Relaxed structures from a DFT study of HI adsorbed on Mo(111)

They can include metastable forms and reference structures, such as a clean host or a free molecule. Learned potentials proposed many of the starting structures, and made any amorphous part.

A slab (HIMo84), relaxed in rev-vdW-DF2 with the first 42 atoms held:
86
Lattice="11.7814 0 0 -5.8907 10.203 0 0 0 27.5" pbc="T T F"
Mo 9.257 0.486 6
Mo 1.683 1.943 6
Mo 5.891 3.401 6
Mo -1.683 4.859 6
Mo 2.525 6.316 6
Mo 6.732 7.774 6
Mo -0.841 9.231 6
Mo 6.732 0.972 6.909
Mo -0.841 2.429 6.909
Mo 3.366 3.887 6.909
Mo 7.574 5.344 6.909
Mo 0 6.802 6.909
Mo 4.208 8.26 6.909
Mo -3.366 9.717 6.909
Mo 0 0 7.818
Mo 4.208 1.458 7.818
Mo 8.415 2.915 7.818
Mo 0.842 4.373 7.818
Mo 5.049 5.83 7.818
Mo -2.525 7.288 7.818
Mo 1.683 8.745 7.818
Mo 9.257 0.486 8.727
Mo 1.683 1.943 8.727
Mo 5.891 3.401 8.727
Mo -1.683 4.859 8.727
Mo 2.525 6.316 8.727
Mo 6.732 7.774 8.727
Mo -0.841 9.231 8.727
Mo 6.732 0.972 9.636
Mo -0.841 2.429 9.636
Mo 3.366 3.887 9.636
Mo 7.574 5.344 9.636
Mo 0 6.802 9.636
Mo 4.208 8.26 9.636
Mo -3.366 9.717 9.636
Mo 0 0 10.545
Mo 4.208 1.458 10.545
Mo 8.415 2.915 10.545
Mo 0.842 4.373 10.545
Mo 5.049 5.83 10.545
Mo -2.525 7.288 10.545
Mo 1.683 8.745 10.545
Mo 9.259 0.487 11.469
Mo 1.683 1.944 11.465
Mo 5.893 3.401 11.463
Mo -1.681 4.858 11.471
Mo 2.526 6.317 11.464
Mo 6.731 7.772 11.464
Mo -0.842 9.23 11.462
Mo 6.733 0.968 12.399
Mo -0.847 2.425 12.398
Mo 3.364 3.885 12.396
Mo 7.573 5.34 12.4
Mo -0.003 6.797 12.395
Mo 4.207 8.255 12.396
Mo -3.37 9.711 12.396
Mo 11.774 0 13.289
Mo 4.207 1.455 13.287
Mo 8.419 2.913 13.299
Mo 0.835 4.372 13.291
Mo 5.043 5.826 13.287
Mo -2.531 7.292 13.289
Mo 1.678 8.742 13.288
Mo 1.678 1.939 14.248
Mo 9.255 0.483 14.292
Mo 5.888 3.4 14.29
Mo -1.689 4.859 14.292
Mo 2.506 6.308 14.293
Mo 6.717 7.779 14.294
Mo -0.85 9.235 14.288
Mo 6.733 0.963 15.021
Mo 3.365 3.878 15.024
Mo 7.573 5.345 15.022
Mo -0.013 6.81 15.023
Mo 4.194 8.247 15.023
Mo -3.369 9.72 15.028
Mo -0.869 2.433 15.066
Mo 4.214 1.453 15.737
Mo 5.036 5.827 15.74
Mo -2.543 7.292 15.742
Mo 1.671 8.736 15.743
Mo 8.36 2.921 15.755
Mo 0.857 4.428 15.764
Mo 5.88 10.138 15.765
I 0.597 2.147 17.629
H -0.567 2.386 18.913

A slab (HIMo84), relaxed in rev-vdW-DF2 with the first 42 atoms held:
86
Lattice="11.7814 0 0 -5.8907 10.203 0 0 0 27.5" pbc="T T F"
Mo 9.257 0.486 6
Mo 1.683 1.943 6
Mo 5.891 3.401 6
Mo -1.683 4.859 6
Mo 2.525 6.316 6
Mo 6.732 7.774 6
Mo -0.841 9.231 6
Mo 6.732 0.972 6.909
Mo -0.841 2.429 6.909
Mo 3.366 3.887 6.909
Mo 7.574 5.344 6.909
Mo 0 6.802 6.909
Mo 4.208 8.26 6.909
Mo -3.366 9.717 6.909
Mo 0 0 7.818
Mo 4.208 1.458 7.818
Mo 8.415 2.915 7.818
Mo 0.842 4.373 7.818
Mo 5.049 5.83 7.818
Mo -2.525 7.288 7.818
Mo 1.683 8.745 7.818
Mo 9.257 0.486 8.727
Mo 1.683 1.943 8.727
Mo 5.891 3.401 8.727
Mo -1.683 4.859 8.727
Mo 2.525 6.316 8.727
Mo 6.732 7.774 8.727
Mo -0.841 9.231 8.727
Mo 6.732 0.972 9.636
Mo -0.841 2.429 9.636
Mo 3.366 3.887 9.636
Mo 7.574 5.344 9.636
Mo 0 6.802 9.636
Mo 4.208 8.26 9.636
Mo -3.366 9.717 9.636
Mo 0 0 10.545
Mo 4.208 1.458 10.545
Mo 8.415 2.915 10.545
Mo 0.842 4.373 10.545
Mo 5.049 5.83 10.545
Mo -2.525 7.288 10.545
Mo 1.683 8.745 10.545
Mo 9.257 0.485 11.463
Mo 1.685 1.944 11.469
Mo 5.891 3.402 11.465
Mo -1.68 4.859 11.464
Mo 2.526 6.316 11.471
Mo 6.734 7.774 11.464
Mo -0.843 9.23 11.464
Mo 6.729 0.965 12.396
Mo -0.84 2.425 12.399
Mo 3.361 3.883 12.397
Mo 7.571 5.343 12.396
Mo -0.001 6.797 12.4
Mo 4.205 8.255 12.395
Mo -3.367 9.713 12.396
Mo 4.2 1.458 13.289
Mo 8.415 2.913 13.287
Mo 0.845 4.37 13.299
Mo 5.042 5.83 13.291
Mo -2.53 7.283 13.287
Mo 1.676 8.75 13.29
Mo 5.886 10.199 13.288
Mo 5.885 3.397 14.249
Mo 9.248 0.49 14.288
Mo 1.681 1.94 14.293
Mo -1.685 4.857 14.29
Mo 2.518 6.317 14.292
Mo 6.713 7.766 14.293
Mo -0.857 9.236 14.294
Mo 6.729 0.975 15.028
Mo -0.84 2.421 15.021
Mo 7.573 5.335 15.024
Mo -0.001 6.802 15.022
Mo 4.195 8.268 15.023
Mo -3.38 9.705 15.023
Mo 3.338 3.89 15.065
Mo 8.422 2.911 15.737
Mo -2.538 7.284 15.74
Mo 1.664 8.75 15.742
Mo 5.878 10.193 15.743
Mo 4.197 1.393 15.765
Mo 0.787 4.379 15.755
Mo 5.063 5.885 15.764
I 4.809 3.604 17.628
H 3.644 3.844 18.912

A slab (HIMo84), relaxed in rev-vdW-DF2 with the first 42 atoms held:
86
Lattice="11.7814 0 0 -5.8907 10.203 0 0 0 27.5" pbc="T T F"
Mo 9.257 0.486 6
Mo 1.683 1.943 6
Mo 5.891 3.401 6
Mo -1.683 4.859 6
Mo 2.525 6.316 6
Mo 6.732 7.774 6
Mo -0.841 9.231 6
Mo 6.732 0.972 6.909
Mo -0.841 2.429 6.909
Mo 3.366 3.887 6.909
Mo 7.574 5.344 6.909
Mo 0 6.802 6.909
Mo 4.208 8.26 6.909
Mo -3.366 9.717 6.909
Mo 0 0 7.818
Mo 4.208 1.458 7.818
Mo 8.415 2.915 7.818
Mo 0.842 4.373 7.818
Mo 5.049 5.83 7.818
Mo -2.525 7.288 7.818
Mo 1.683 8.745 7.818
Mo 9.257 0.486 8.727
Mo 1.683 1.943 8.727
Mo 5.891 3.401 8.727
Mo -1.683 4.859 8.727
Mo 2.525 6.316 8.727
Mo 6.732 7.774 8.727
Mo -0.841 9.231 8.727
Mo 6.732 0.972 9.636
Mo -0.841 2.429 9.636
Mo 3.366 3.887 9.636
Mo 7.574 5.344 9.636
Mo 0 6.802 9.636
Mo 4.208 8.26 9.636
Mo -3.366 9.717 9.636
Mo 0 0 10.545
Mo 4.208 1.458 10.545
Mo 8.415 2.915 10.545
Mo 0.842 4.373 10.545
Mo 5.049 5.83 10.545
Mo -2.525 7.288 10.545
Mo 1.683 8.745 10.545
Mo 9.257 0.487 11.466
Mo 1.684 1.942 11.465
Mo 5.891 3.401 11.466
Mo -1.685 4.859 11.465
Mo 2.529 6.319 11.463
Mo 6.733 7.774 11.465
Mo -0.842 9.232 11.467
Mo 6.73 0.967 12.403
Mo -0.84 2.427 12.389
Mo 3.361 3.884 12.399
Mo 7.571 5.34 12.403
Mo 0.001 6.794 12.397
Mo 4.208 8.257 12.401
Mo -3.368 9.712 12.403
Mo 11.774 0.003 13.29
Mo 4.203 1.46 13.289
Mo 8.414 2.913 13.29
Mo 0.839 4.374 13.264
Mo 5.046 5.828 13.29
Mo -2.525 7.287 13.29
Mo 1.675 8.742 13.288
Mo 9.242 0.477 14.29
Mo 1.674 1.949 14.274
Mo 5.887 3.4 14.3
Mo -1.682 4.855 14.273
Mo 2.517 6.31 14.284
Mo 6.726 7.771 14.297
Mo -0.851 9.23 14.299
Mo 6.727 0.968 15.024
Mo -0.845 2.429 15.021
Mo 3.341 3.889 15.026
Mo 7.58 5.337 15.024
Mo 0.002 6.779 15.025
Mo 4.199 8.256 15.02
Mo -3.38 9.724 15.023
Mo 4.201 1.455 15.738
Mo 8.413 2.902 15.745
Mo 5.04 5.827 15.738
Mo -2.536 7.285 15.738
Mo 1.67 8.734 15.739
Mo 5.871 10.201 15.743
Mo 0.856 4.396 15.8
I -0.18 3.24 18.216
H 0.554 4.041 19.552

A slab (HIMo84), relaxed in rev-vdW-DF2 with the first 42 atoms held:
86
Lattice="11.7814 0 0 -5.8907 10.203 0 0 0 27.5" pbc="T T F"
Mo 9.257 0.486 6
Mo 1.683 1.943 6
Mo 5.891 3.401 6
Mo -1.683 4.859 6
Mo 2.525 6.316 6
Mo 6.732 7.774 6
Mo -0.841 9.231 6
Mo 6.732 0.972 6.909
Mo -0.841 2.429 6.909
Mo 3.366 3.887 6.909
Mo 7.574 5.344 6.909
Mo 0 6.802 6.909
Mo 4.208 8.26 6.909
Mo -3.366 9.717 6.909
Mo 0 0 7.818
Mo 4.208 1.458 7.818
Mo 8.415 2.915 7.818
Mo 0.842 4.373 7.818
Mo 5.049 5.83 7.818
Mo -2.525 7.288 7.818
Mo 1.683 8.745 7.818
Mo 9.257 0.486 8.727
Mo 1.683 1.943 8.727
Mo 5.891 3.401 8.727
Mo -1.683 4.859 8.727
Mo 2.525 6.316 8.727
Mo 6.732 7.774 8.727
Mo -0.841 9.231 8.727
Mo 6.732 0.972 9.636
Mo -0.841 2.429 9.636
Mo 3.366 3.887 9.636
Mo 7.574 5.344 9.636
Mo 0 6.802 9.636
Mo 4.208 8.26 9.636
Mo -3.366 9.717 9.636
Mo 0 0 10.545
Mo 4.208 1.458 10.545
Mo 8.415 2.915 10.545
Mo 0.842 4.373 10.545
Mo 5.049 5.83 10.545
Mo -2.525 7.288 10.545
Mo 1.683 8.745 10.545
Mo 9.255 0.487 11.465
Mo 1.684 1.946 11.465
Mo 5.891 3.401 11.466
Mo -1.683 4.859 11.466
Mo 2.525 6.317 11.467
Mo 6.734 7.77 11.463
Mo -0.842 9.233 11.466
Mo 6.73 0.968 12.403
Mo -0.842 2.421 12.389
Mo 3.364 3.883 12.404
Mo 7.572 5.336 12.401
Mo -0.001 6.798 12.403
Mo 4.209 8.257 12.399
Mo -3.372 9.712 12.398
Mo 4.202 1.454 13.29
Mo 8.415 2.914 13.29
Mo 0.833 4.369 13.29
Mo 5.042 5.83 13.29
Mo -2.529 7.29 13.289
Mo 1.682 8.742 13.289
Mo 5.887 10.199 13.264
Mo 9.257 0.481 14.272
Mo 1.671 1.933 14.273
Mo 5.883 3.397 14.298
Mo -1.693 4.865 14.293
Mo 2.517 6.31 14.301
Mo 6.724 7.774 14.287
Mo -0.846 9.23 14.299
Mo 6.739 0.97 15.023
Mo -0.846 2.419 15.019
Mo 3.35 3.876 15.023
Mo 7.567 5.342 15.021
Mo -0.007 6.798 15.025
Mo 4.216 8.272 15.027
Mo -3.392 9.717 15.027
Mo 4.201 1.452 15.738
Mo 8.415 2.918 15.744
Mo 0.819 4.367 15.744
Mo 5.039 5.827 15.738
Mo -2.537 7.29 15.739
Mo 1.673 8.739 15.739
Mo 5.894 10.164 15.802
I -0.543 1.414 18.221
H -0.175 0.404 19.567

A slab (HIMo84), relaxed in rev-vdW-DF2 with the first 42 atoms held:
86
Lattice="11.7814 0 0 -5.8907 10.203 0 0 0 27.5" pbc="T T F"
Mo 9.257 0.486 6
Mo 1.683 1.943 6
Mo 5.891 3.401 6
Mo -1.683 4.859 6
Mo 2.525 6.316 6
Mo 6.732 7.774 6
Mo -0.841 9.231 6
Mo 6.732 0.972 6.909
Mo -0.841 2.429 6.909
Mo 3.366 3.887 6.909
Mo 7.574 5.344 6.909
Mo 0 6.802 6.909
Mo 4.208 8.26 6.909
Mo -3.366 9.717 6.909
Mo 0 0 7.818
Mo 4.208 1.458 7.818
Mo 8.415 2.915 7.818
Mo 0.842 4.373 7.818
Mo 5.049 5.83 7.818
Mo -2.525 7.288 7.818
Mo 1.683 8.745 7.818
Mo 9.257 0.486 8.727
Mo 1.683 1.943 8.727
Mo 5.891 3.401 8.727
Mo -1.683 4.859 8.727
Mo 2.525 6.316 8.727
Mo 6.732 7.774 8.727
Mo -0.841 9.231 8.727
Mo 6.732 0.972 9.636
Mo -0.841 2.429 9.636
Mo 3.366 3.887 9.636
Mo 7.574 5.344 9.636
Mo 0 6.802 9.636
Mo 4.208 8.26 9.636
Mo -3.366 9.717 9.636
Mo 0 0 10.545
Mo 4.208 1.458 10.545
Mo 8.415 2.915 10.545
Mo 0.842 4.373 10.545
Mo 5.049 5.83 10.545
Mo -2.525 7.288 10.545
Mo 1.683 8.745 10.545
Mo 9.259 0.486 11.462
Mo 1.683 1.946 11.465
Mo 5.889 3.403 11.466
Mo -1.68 4.861 11.468
Mo 2.525 6.315 11.466
Mo 6.733 7.771 11.467
Mo -0.843 9.23 11.465
Mo 6.732 0.966 12.371
Mo -0.844 2.429 12.397
Mo 3.362 3.883 12.403
Mo 7.575 5.336 12.404
Mo 0.003 6.799 12.405
Mo 4.204 8.252 12.394
Mo -3.369 9.713 12.401
Mo 4.203 1.456 13.29
Mo 8.408 2.912 13.283
Mo 0.834 4.375 13.296
Mo 5.046 5.834 13.295
Mo -2.529 7.279 13.296
Mo 1.677 8.747 13.283
Mo -5.89 10.201 13.286
Mo 9.25 0.483 14.22
Mo 1.677 1.948 14.294
Mo 5.881 3.411 14.276
Mo -1.705 4.845 14.294
Mo 2.51 6.324 14.295
Mo 6.725 7.772 14.295
Mo -0.855 9.217 14.274
Mo 6.71 0.97 14.991
Mo -0.864 2.418 15.024
Mo 3.366 3.886 15.025
Mo 7.57 5.318 15.037
Mo 0.003 6.814 15.035
Mo 4.19 8.271 15.024
Mo -3.366 9.714 15.024
Mo 4.199 1.453 15.744
Mo 0.826 4.372 15.742
Mo 5.036 5.833 15.744
Mo -2.536 7.276 15.745
Mo -5.89 10.199 15.737
Mo 8.41 2.87 15.79
Mo 1.697 8.774 15.79
I 7.767 0.765 17.898
H 9.077 0.516 19.061
